Relaxed structures: C2/m BiSe2(100) on P4mm BaTiO3(100)

1 cell of BiSe2(100) on 3 of BaTiO3(100), with [010] along [001]; the film is strained by −1.7% and −3.0% in the plane and +1.7% along its normal. The learned potential PET-MAD placed the film on the substrate, for up to three pairs of terminations. DFT then relaxed up to 6 Å on each side of the interface, with the rest of the substrate held and the rest of the film rigid, and the same atoms of each slab alone.

The strained slab of C2/m BiSe2(100) alone (16 Bi and 32 Se atoms), relaxed in r2SCAN+rVV10:
48
Lattice="0 4.0379 0 -11.9285 0 0 0 0 40.32" pbc="T T F"
Se -0.876 2.659 6.895
Bi -4.438 2.618 7.024
Se -6.258 0.605 7.248
Bi -0.233 0.666 8.709
Se -9.948 2.625 8.784
Se -4.209 1.767 9.547
Se -2.202 2.594 10.521
Se -9.029 2.571 10.978
Bi -6.976 0.559 11.478
Se -11.731 0.528 12.129
Bi -2.479 0.541 12.687
Se -5.295 2.568 12.891
Se -8.272 0.576 13.882
Bi -11.091 2.608 14.085
Se -1.817 2.561 14.675
Bi -6.656 2.589 15.28
Se -4.58 0.589 15.634
Se -11.332 0.565 16.285
Se -9.165 0.571 17.257
Se -3.986 0.54 17.916
Bi -1.91 2.585 18.263
Se -6.752 2.604 18.865
Bi -9.406 2.56 19.458
Se -0.294 0.549 19.662
Se -3.271 2.595 20.653
Bi -6.09 0.589 20.857
Se -8.744 0.542 21.446
Bi -1.655 0.57 22.052
Se -11.507 2.608 22.405
Se -6.331 2.583 23.056
Se -4.164 2.59 24.028
Se -10.913 2.559 24.687
Bi -8.837 0.566 25.034
Se -1.751 0.585 25.636
Bi -4.405 0.541 26.229
Se -7.221 2.568 26.433
Se -10.198 0.576 27.424
Bi -1.089 2.608 27.628
Se -3.757 2.53 28.192
Bi -8.514 2.587 28.843
Se -6.472 0.572 29.351
Se -1.364 0.627 29.783
Se -11.268 3.86 30.724
Se -5.53 0.621 31.535
Bi -3.33 2.683 31.617
Se -9.211 2.641 33.027
Bi -11.027 0.614 33.267
Se -2.692 0.647 33.435

The interface (15 Ba, 16 Bi, 45 O, 32 Se and 15 Ti atoms), relaxed in r2SCAN+rVV10:
123
Lattice="0 4.0379 0 -11.9285 0 0 0 0 60.48" pbc="T T F"
O -11.832 1.929 6.852
O -7.856 1.929 6.852
O -3.88 1.929 6.852
O -9.893 3.887 6.874
O -5.917 3.887 6.874
O -1.941 3.887 6.874
Ti -10.016 2.096 6.985
Ti -6.04 2.096 6.985
Ti -2.064 2.096 6.985
Ba -7.971 0.009 8.785
Ba -3.995 0.009 8.785
Ba -0.019 0.009 8.785
O -9.918 1.966 8.865
O -5.942 1.966 8.865
O -1.965 1.966 8.865
O -11.88 1.962 10.852
O -7.904 1.962 10.852
O -3.928 1.962 10.852
Ti -10.009 2.101 10.87
Ti -6.033 2.101 10.87
Ti -2.057 2.101 10.87
O -9.921 3.935 10.855
O -5.945 3.935 10.855
O -1.969 3.935 10.855
Ba -7.952 0.013 12.838
Ba -3.976 0.013 12.838
Ba 0 0.013 12.838
O -9.94 1.974 12.838
O -5.964 1.974 12.838
O -1.988 1.974 12.838
O -7.952 1.974 14.826
O -3.976 1.974 14.826
O 0 1.974 14.826
Ti -9.94 2.087 14.826
Ti -5.964 2.087 14.826
Ti -1.988 2.087 14.826
O -9.94 3.953 14.826
O -5.964 3.953 14.826
O -1.988 3.953 14.826
Ba -7.952 0.013 16.814
Ba -3.976 0.013 16.814
Ba 0 0.013 16.814
O -9.94 1.974 16.814
O -5.964 1.974 16.814
O -1.988 1.974 16.814
O -7.952 1.974 18.802
O -3.976 1.974 18.802
O 0 1.974 18.802
Ti -9.94 2.087 18.802
Ti -5.964 2.087 18.802
Ti -1.988 2.087 18.802
O -9.94 3.953 18.802
O -5.964 3.953 18.802
O -1.988 3.953 18.802
O -2.023 1.967 20.738
Ba -11.908 0.007 20.771
Ba -8.005 0.011 20.8
Ba -3.924 0.009 20.785
O -9.902 1.972 20.756
O -5.987 1.987 20.856
O -11.924 1.976 22.745
Ti -5.965 2.084 22.723
O -1.982 3.969 22.747
O -4.064 1.968 22.836
Ti -1.905 2.056 22.813
O -9.92 3.96 22.806
O -7.917 1.952 22.902
Ti -9.922 2.072 22.871
O -5.997 3.946 22.927
O -1.972 1.962 24.62
Ba -3.892 0.001 24.684
O -10.009 1.971 24.692
Ba -11.92 0.011 24.79
Ba -8.015 0.008 24.882
O -5.919 1.968 25.215
Bi -5.728 2.182 27.418
Se -2.062 3.909 27.385
Se -8.155 1.578 27.966
Bi -1.469 1.868 29.23
Se -11.233 3.904 29.154
Se -5.711 0.302 29.659
Se -3.598 3.887 30.724
Se -10.221 3.89 31.298
Bi -8.159 1.852 31.652
Se -1.04 1.906 32.369
Bi -3.717 1.86 32.919
Se -6.534 3.887 33.123
Se -9.511 1.895 34.114
Bi -0.401 3.927 34.317
Se -3.056 3.88 34.906
Bi -7.895 3.908 35.512
Se -5.819 1.908 35.866
Se -0.642 1.884 36.516
Se -10.404 1.891 37.489
Se -5.225 1.859 38.148
Bi -3.148 3.904 38.495
Se -7.99 3.923 39.097
Bi -10.644 3.879 39.69
Se -1.532 1.868 39.894
Se -4.509 3.914 40.885
Bi -7.328 1.908 41.088
Se -9.983 1.861 41.678
Bi -2.894 1.889 42.283
Se -0.817 3.927 42.637
Se -7.57 3.903 43.287
Se -5.402 3.909 44.26
Se -0.224 3.878 44.919
Bi -10.075 1.885 45.266
Se -2.989 1.904 45.868
Bi -5.643 1.86 46.461
Se -8.46 3.887 46.665
Se -11.437 1.895 47.656
Bi -2.327 3.927 47.859
Se -4.995 3.849 48.424
Bi -9.753 3.906 49.074
Se -7.711 1.891 49.583
Se -2.602 1.946 50.014
Se -0.578 1.141 50.955
Se -6.768 1.94 51.766
Bi -4.568 4.002 51.849
Se -10.449 3.96 53.259
Bi -0.337 1.933 53.499
Se -3.93 1.966 53.667
